Relaxed structures from a DFT study of CH3I adsorbed on Co/Si-terminated CoSi(100)

They can include metastable forms and reference structures, such as a clean host or a free molecule. Learned potentials proposed many of the starting structures, and made any amorphous part.

A slab (CCo48H3ISi48), relaxed in rev-vdW-DF2 with the first 48 atoms held:
101
Lattice="12.4992 0 0 -3.1248 9.3744 0 0 0 25" pbc="T T F"
Co 0 2.219 6
Co 6.25 2.219 6
Co 3.125 5.344 6
Co 9.374 5.344 6
Co 0 8.469 6
Co 6.25 8.469 6
Si 0.983 0 6.055
Si 7.232 0 6.055
Si 4.107 3.125 6.055
Si 10.357 3.125 6.055
Si 0.983 6.25 6.055
Si 7.232 6.25 6.055
Si 4.687 0.58 6.874
Si 10.937 0.58 6.874
Co 2.468 1.562 6.929
Co 8.718 1.562 6.929
Si 1.562 3.704 6.874
Si 7.812 3.704 6.874
Co -0.657 4.687 6.929
Co 5.593 4.687 6.929
Si -1.562 6.829 6.874
Si 4.687 6.829 6.874
Co 2.468 7.812 6.929
Co 8.718 7.812 6.929
Co 4.687 2.468 8.21
Co 10.937 2.468 8.21
Co 1.562 5.593 8.21
Co 7.812 5.593 8.21
Co -1.562 8.718 8.21
Co 4.687 8.718 8.21
Si 0.58 1.562 8.264
Si 6.829 1.562 8.264
Si 3.704 4.687 8.264
Si 9.954 4.687 8.264
Si 0.58 7.812 8.264
Si 6.829 7.812 8.264
Co 5.344 0 9.139
Co 11.594 0 9.139
Si 3.125 0.983 9.084
Si 9.374 0.983 9.084
Co 2.219 3.125 9.139
Co 8.469 3.125 9.139
Si 0 4.107 9.084
Si 6.25 4.107 9.084
Co -0.906 6.25 9.139
Co 5.344 6.25 9.139
Si 3.125 7.232 9.084
Si 9.374 7.232 9.084
Co 0.012 2.213 10.424
Co 6.26 2.217 10.426
Co 3.137 5.34 10.427
Co 9.387 5.354 10.429
Co 0.018 8.464 10.421
Co 6.263 8.464 10.427
Si 0.987 -0.001 10.485
Si 4.107 3.123 10.494
Si 10.358 3.124 10.485
Si 0.986 6.247 10.493
Si 7.235 6.253 10.498
Si 4.108 9.37 10.491
Si 4.694 0.569 11.305
Si 10.95 0.568 11.32
Co 2.487 1.534 11.307
Co 8.728 1.54 11.298
Si 1.567 3.69 11.303
Si 7.816 3.698 11.304
Co -0.641 4.657 11.308
Co 5.61 4.661 11.315
Si -1.542 6.818 11.298
Si 4.694 6.818 11.305
Co 2.49 7.785 11.314
Co 8.728 7.81 11.349
Co 4.728 2.488 12.613
Co 10.974 2.48 12.598
Co 1.607 5.609 12.609
Co 7.857 5.61 12.618
Co -1.506 8.733 12.591
Co 4.74 8.742 12.615
Si 0.596 1.524 12.818
Si 6.853 1.551 12.838
Si 3.728 4.663 12.844
Si 9.99 4.659 12.847
Si 0.614 7.794 12.845
Si 6.853 7.785 12.833
Si 9.441 0.958 13.441
Co 2.197 3.062 13.409
Co 8.461 3.073 13.414
Co -0.902 6.194 13.404
Co 5.333 6.196 13.413
Co 2.214 9.322 13.41
Si 3.217 0.942 13.475
Si 0.092 4.064 13.469
Si 6.344 4.069 13.482
Si 3.223 7.196 13.478
Si 9.495 7.162 13.46
Co 8.469 9.288 13.527
I 11.84 0 16.061
H 10.45 2.308 16.087
H -0.284 2.659 16.284
C 11.372 2.046 16.616
H 11.25 2.057 17.703

A slab (CCo48H3ISi48), relaxed in rev-vdW-DF2 with the first 48 atoms held:
101
Lattice="12.4992 0 0 -3.1248 9.3744 0 0 0 25" pbc="T T F"
Co 0 2.219 6
Co 6.25 2.219 6
Co 3.125 5.344 6
Co 9.374 5.344 6
Co 0 8.469 6
Co 6.25 8.469 6
Si 0.983 0 6.055
Si 7.232 0 6.055
Si 4.107 3.125 6.055
Si 10.357 3.125 6.055
Si 0.983 6.25 6.055
Si 7.232 6.25 6.055
Si 4.687 0.58 6.874
Si 10.937 0.58 6.874
Co 2.468 1.562 6.929
Co 8.718 1.562 6.929
Si 1.562 3.704 6.874
Si 7.812 3.704 6.874
Co -0.657 4.687 6.929
Co 5.593 4.687 6.929
Si -1.562 6.829 6.874
Si 4.687 6.829 6.874
Co 2.468 7.812 6.929
Co 8.718 7.812 6.929
Co 4.687 2.468 8.21
Co 10.937 2.468 8.21
Co 1.562 5.593 8.21
Co 7.812 5.593 8.21
Co -1.562 8.718 8.21
Co 4.687 8.718 8.21
Si 0.58 1.562 8.264
Si 6.829 1.562 8.264
Si 3.704 4.687 8.264
Si 9.954 4.687 8.264
Si 0.58 7.812 8.264
Si 6.829 7.812 8.264
Co 5.344 0 9.139
Co 11.594 0 9.139
Si 3.125 0.983 9.084
Si 9.374 0.983 9.084
Co 2.219 3.125 9.139
Co 8.469 3.125 9.139
Si 0 4.107 9.084
Si 6.25 4.107 9.084
Co -0.906 6.25 9.139
Co 5.344 6.25 9.139
Si 3.125 7.232 9.084
Si 9.374 7.232 9.084
Co 0.012 2.215 10.427
Co 6.263 2.229 10.429
Co 3.138 5.339 10.427
Co 9.392 5.34 10.421
Co 0.01 8.466 10.426
Co 6.262 8.462 10.424
Si 7.233 -0.001 10.485
Si 4.11 3.128 10.498
Si 10.361 3.122 10.493
Si 0.983 6.245 10.491
Si 7.236 6.249 10.485
Si -2.142 9.373 10.494
Si 4.691 0.573 11.304
Si 10.942 0.566 11.303
Co 2.485 1.537 11.315
Co 8.733 1.532 11.309
Si 1.569 3.693 11.305
Si 7.832 3.693 11.298
Co -0.635 4.66 11.314
Co 5.603 4.686 11.349
Si -1.556 6.818 11.305
Si 4.7 6.818 11.32
Co 2.478 7.79 11.298
Co 8.736 7.783 11.307
Co 4.732 2.485 12.618
Co 10.982 2.485 12.609
Co 1.615 5.617 12.615
Co 7.869 5.608 12.592
Co -1.522 8.737 12.613
Co 4.725 8.73 12.598
Si 0.603 1.538 12.844
Si 6.865 1.534 12.847
Si 3.728 4.66 12.833
Si 9.988 4.669 12.845
Si 0.603 7.801 12.838
Si 6.845 7.774 12.818
Co 2.208 3.071 13.413
Co 8.473 3.069 13.404
Co -0.91 6.197 13.41
Si 3.192 7.208 13.441
Co 2.211 9.322 13.414
Co 8.446 9.312 13.409
Si 3.22 0.944 13.482
Si 9.467 0.939 13.469
Si 6.37 4.037 13.46
Si 0.098 4.071 13.478
Co 5.343 6.163 13.527
Si 9.467 7.192 13.475
I 5.59 6.249 16.061
H 4.182 8.548 16.096
H 5.946 8.911 16.278
C 5.11 8.293 16.618
H 4.998 8.303 17.705

A slab (CCo48H3ISi48), relaxed in rev-vdW-DF2 with the first 48 atoms held:
101
Lattice="12.4992 0 0 -3.1248 9.3744 0 0 0 25" pbc="T T F"
Co 0 2.219 6
Co 6.25 2.219 6
Co 3.125 5.344 6
Co 9.374 5.344 6
Co 0 8.469 6
Co 6.25 8.469 6
Si 0.983 0 6.055
Si 7.232 0 6.055
Si 4.107 3.125 6.055
Si 10.357 3.125 6.055
Si 0.983 6.25 6.055
Si 7.232 6.25 6.055
Si 4.687 0.58 6.874
Si 10.937 0.58 6.874
Co 2.468 1.562 6.929
Co 8.718 1.562 6.929
Si 1.562 3.704 6.874
Si 7.812 3.704 6.874
Co -0.657 4.687 6.929
Co 5.593 4.687 6.929
Si -1.562 6.829 6.874
Si 4.687 6.829 6.874
Co 2.468 7.812 6.929
Co 8.718 7.812 6.929
Co 4.687 2.468 8.21
Co 10.937 2.468 8.21
Co 1.562 5.593 8.21
Co 7.812 5.593 8.21
Co -1.562 8.718 8.21
Co 4.687 8.718 8.21
Si 0.58 1.562 8.264
Si 6.829 1.562 8.264
Si 3.704 4.687 8.264
Si 9.954 4.687 8.264
Si 0.58 7.812 8.264
Si 6.829 7.812 8.264
Co 5.344 0 9.139
Co 11.594 0 9.139
Si 3.125 0.983 9.084
Si 9.374 0.983 9.084
Co 2.219 3.125 9.139
Co 8.469 3.125 9.139
Si 0 4.107 9.084
Si 6.25 4.107 9.084
Co -0.906 6.25 9.139
Co 5.344 6.25 9.139
Si 3.125 7.232 9.084
Si 9.374 7.232 9.084
Co 0.01 2.217 10.426
Co 6.262 2.213 10.424
Co 9.387 5.34 10.427
Co 3.138 5.354 10.429
Co 0.014 8.464 10.427
Co 6.268 8.464 10.421
Si 7.236 -0.001 10.485
Si 4.108 3.124 10.485
Si 10.357 3.123 10.494
Si 7.236 6.247 10.493
Si 0.985 6.253 10.498
Si -2.142 9.37 10.491
Si 4.7 0.569 11.32
Si 10.943 0.569 11.305
Co 2.478 1.54 11.298
Co 8.736 1.534 11.307
Si 1.566 3.698 11.304
Si 7.817 3.691 11.303
Co -0.64 4.661 11.315
Co 5.608 4.657 11.308
Si -1.555 6.818 11.305
Si 4.707 6.818 11.298
Co 2.478 7.81 11.349
Co 8.739 7.785 11.314
Co 4.725 2.48 12.598
Co 10.977 2.488 12.613
Co 1.608 5.61 12.618
Co 7.857 5.609 12.609
Co -1.51 8.742 12.615
Co 4.744 8.733 12.592
Si 6.845 1.524 12.818
Si 0.603 1.551 12.838
Si 3.74 4.659 12.847
Si 9.978 4.663 12.844
Si 0.603 7.785 12.833
Si 6.863 7.794 12.845
Si 3.192 0.958 13.441
Co 2.212 3.073 13.414
Co 8.446 3.062 13.409
Co -0.917 6.196 13.413
Co 5.348 6.194 13.404
Co 8.464 9.322 13.41
Si 9.467 0.942 13.475
Si 0.095 4.069 13.482
Si 6.342 4.064 13.469
Si 3.245 7.163 13.46
Si 9.472 7.196 13.477
Co 2.219 9.288 13.527
I 5.589 0.003 16.061
H 4.21 2.318 16.08
H 5.976 2.66 16.279
C 5.129 2.053 16.611
H 5.007 2.066 17.698

A slab (CCo48H3ISi48), relaxed in rev-vdW-DF2 with the first 48 atoms held:
101
Lattice="12.4992 0 0 -3.1248 9.3744 0 0 0 25" pbc="T T F"
Co 0 2.219 6
Co 6.25 2.219 6
Co 3.125 5.344 6
Co 9.374 5.344 6
Co 0 8.469 6
Co 6.25 8.469 6
Si 0.983 0 6.055
Si 7.232 0 6.055
Si 4.107 3.125 6.055
Si 10.357 3.125 6.055
Si 0.983 6.25 6.055
Si 7.232 6.25 6.055
Si 4.687 0.58 6.874
Si 10.937 0.58 6.874
Co 2.468 1.562 6.929
Co 8.718 1.562 6.929
Si 1.562 3.704 6.874
Si 7.812 3.704 6.874
Co -0.657 4.687 6.929
Co 5.593 4.687 6.929
Si -1.562 6.829 6.874
Si 4.687 6.829 6.874
Co 2.468 7.812 6.929
Co 8.718 7.812 6.929
Co 4.687 2.468 8.21
Co 10.937 2.468 8.21
Co 1.562 5.593 8.21
Co 7.812 5.593 8.21
Co -1.562 8.718 8.21
Co 4.687 8.718 8.21
Si 0.58 1.562 8.264
Si 6.829 1.562 8.264
Si 3.704 4.687 8.264
Si 9.954 4.687 8.264
Si 0.58 7.812 8.264
Si 6.829 7.812 8.264
Co 5.344 0 9.139
Co 11.594 0 9.139
Si 3.125 0.983 9.084
Si 9.374 0.983 9.084
Co 2.219 3.125 9.139
Co 8.469 3.125 9.139
Si 0 4.107 9.084
Si 6.25 4.107 9.084
Co -0.906 6.25 9.139
Co 5.344 6.25 9.139
Si 3.125 7.232 9.084
Si 9.374 7.232 9.084
Co 0.013 2.229 10.429
Co 6.262 2.215 10.427
Co 3.143 5.34 10.421
Co 9.388 5.339 10.427
Co 0.012 8.462 10.424
Co 6.26 8.466 10.426
Si 0.983 -0.001 10.485
Si 4.111 3.122 10.493
Si 10.36 3.128 10.498
Si 0.986 6.249 10.485
Si 7.232 6.245 10.491
Si 4.107 9.373 10.494
Si 4.692 0.566 11.303
Si 10.941 0.573 11.304
Co 2.483 1.532 11.309
Co 8.735 1.537 11.315
Si 1.582 3.693 11.298
Si 7.819 3.693 11.305
Co -0.647 4.686 11.349
Co 5.614 4.66 11.314
Si -1.549 6.818 11.32
Si 4.694 6.818 11.305
Co 2.486 7.783 11.307
Co 8.727 7.79 11.298
Co 4.732 2.485 12.609
Co 10.982 2.485 12.618
Co 1.619 5.608 12.592
Co 7.865 5.617 12.615
Co -1.525 8.73 12.598
Co 4.728 8.737 12.613
Si 0.616 1.534 12.847
Si 6.853 1.538 12.844
Si 3.738 4.669 12.845
Si 9.978 4.66 12.833
Si 0.596 7.774 12.818
Si 6.853 7.801 12.838
Co 2.223 3.069 13.404
Co 8.458 3.071 13.413
Co 5.339 6.197 13.41
Si 9.441 7.208 13.441
Co 2.196 9.312 13.409
Co 8.461 9.322 13.414
Si 3.217 0.939 13.469
Si 9.469 0.944 13.482
Si 0.12 4.037 13.459
Si 6.347 4.071 13.478
Co -0.906 6.163 13.527
Si 3.217 7.192 13.475
I -0.654 6.249 16.06
H -2.104 8.522 16.131
H -0.341 8.917 16.253
C -1.155 8.286 16.623
H -1.231 8.3 17.713

A slab (CCo48H3ISi48), relaxed in rev-vdW-DF2 with the first 48 atoms held:
101
Lattice="12.4992 0 0 -3.1248 9.3744 0 0 0 25" pbc="T T F"
Co 0 2.219 6
Co 6.25 2.219 6
Co 3.125 5.344 6
Co 9.374 5.344 6
Co 0 8.469 6
Co 6.25 8.469 6
Si 0.983 0 6.055
Si 7.232 0 6.055
Si 4.107 3.125 6.055
Si 10.357 3.125 6.055
Si 0.983 6.25 6.055
Si 7.232 6.25 6.055
Si 4.687 0.58 6.874
Si 10.937 0.58 6.874
Co 2.468 1.562 6.929
Co 8.718 1.562 6.929
Si 1.562 3.704 6.874
Si 7.812 3.704 6.874
Co -0.657 4.687 6.929
Co 5.593 4.687 6.929
Si -1.562 6.829 6.874
Si 4.687 6.829 6.874
Co 2.468 7.812 6.929
Co 8.718 7.812 6.929
Co 4.687 2.468 8.21
Co 10.937 2.468 8.21
Co 1.562 5.593 8.21
Co 7.812 5.593 8.21
Co -1.562 8.718 8.21
Co 4.687 8.718 8.21
Si 0.58 1.562 8.264
Si 6.829 1.562 8.264
Si 3.704 4.687 8.264
Si 9.954 4.687 8.264
Si 0.58 7.812 8.264
Si 6.829 7.812 8.264
Co 5.344 0 9.139
Co 11.594 0 9.139
Si 3.125 0.983 9.084
Si 9.374 0.983 9.084
Co 2.219 3.125 9.139
Co 8.469 3.125 9.139
Si 0 4.107 9.084
Si 6.25 4.107 9.084
Co -0.906 6.25 9.139
Co 5.344 6.25 9.139
Si 3.125 7.232 9.084
Si 9.374 7.232 9.084
Co 0.013 2.213 10.425
Co 6.259 2.217 10.426
Co 3.138 5.341 10.427
Co 9.387 5.351 10.429
Co 0.017 8.464 10.422
Co 6.262 8.465 10.426
Si 0.987 0.001 10.486
Si 4.107 3.124 10.494
Si 10.359 3.123 10.484
Si 0.987 6.246 10.494
Si 7.234 6.251 10.497
Si 4.107 9.37 10.491
Si 4.693 0.568 11.305
Si 10.953 0.568 11.321
Co 2.485 1.534 11.31
Co 8.727 1.542 11.299
Si 1.569 3.69 11.305
Si 7.815 3.698 11.306
Co -0.64 4.656 11.309
Co 5.609 4.662 11.315
Si -1.541 6.816 11.296
Si 4.693 6.82 11.305
Co 2.49 7.785 11.315
Co 8.73 7.805 11.339
Co 4.729 2.487 12.611
Co 10.975 2.483 12.597
Co 1.608 5.608 12.611
Co 7.858 5.612 12.618
Co -1.506 8.731 12.594
Co 4.738 8.745 12.617
Si 0.597 1.523 12.837
Si 6.852 1.551 12.835
Si 3.731 4.665 12.849
Si 9.99 4.657 12.842
Si 0.614 7.792 12.845
Si 6.852 7.786 12.824
Si 9.447 0.961 13.438
Co 2.202 3.064 13.41
Co 8.459 3.075 13.417
Co -0.9 6.189 13.401
Co 5.335 6.201 13.413
Co 2.214 9.322 13.411
Si 3.218 0.943 13.476
Si 0.095 4.057 13.472
Si 6.342 4.072 13.484
Si 3.224 7.196 13.48
Si 9.498 7.162 13.451
Co 8.476 9.269 13.508
I 11.749 0.031 16.058
H 7.248 7.102 16.256
H 6.096 8.499 16.253
C 7.016 8.085 16.677
H 7.005 8.08 17.771
